Relaxed crystal structures

La4GeAsTe2 (P2/m), relaxed in r2SCAN+rVV10:
{"group": "P2/m", "cell": {"a": 7.714, "b": 4.459, "c": 7.872, "beta": 109.03}, "sites": [["La", "2m", 0.2567, 0, 0.7758], ["La", "2n", 0.2398, 0.5, 0.225], ["Ge", "1a", 0, 0, 0], ["As", "1e", 0.5, 0.5, 0], ["Te", "1f", 0, 0.5, 0.5], ["Te", "1g", 0.5, 0, 0.5]]}

Y5AsTe4 (R-3m), relaxed in r2SCAN+rVV10:
{"group": "R-3m", "cell": {"a": 4.252, "c": 53.637}, "sites": [["As", "3a", 0, 0, 0], ["Y", "6c", 0, 0, 0.0989], ["Te", "6c", 0, 0, 0.2006], ["Y", "6c", 0, 0, 0.3055], ["Te", "6c", 0, 0, 0.3977], ["Y", "3b", 0, 0, 0.5]]}

Er3As2Te (P-3m1), relaxed in r2SCAN+rVV10:
{"group": "P-3m1", "cell": {"a": 4.105, "c": 10.216}, "sites": [["Er", "1a", 0, 0, 0], ["Er", "2d", "1/3", "2/3", 0.3042], ["As", "2d", "1/3", "2/3", 0.8402], ["Te", "1b", 0, 0, 0.5]]}
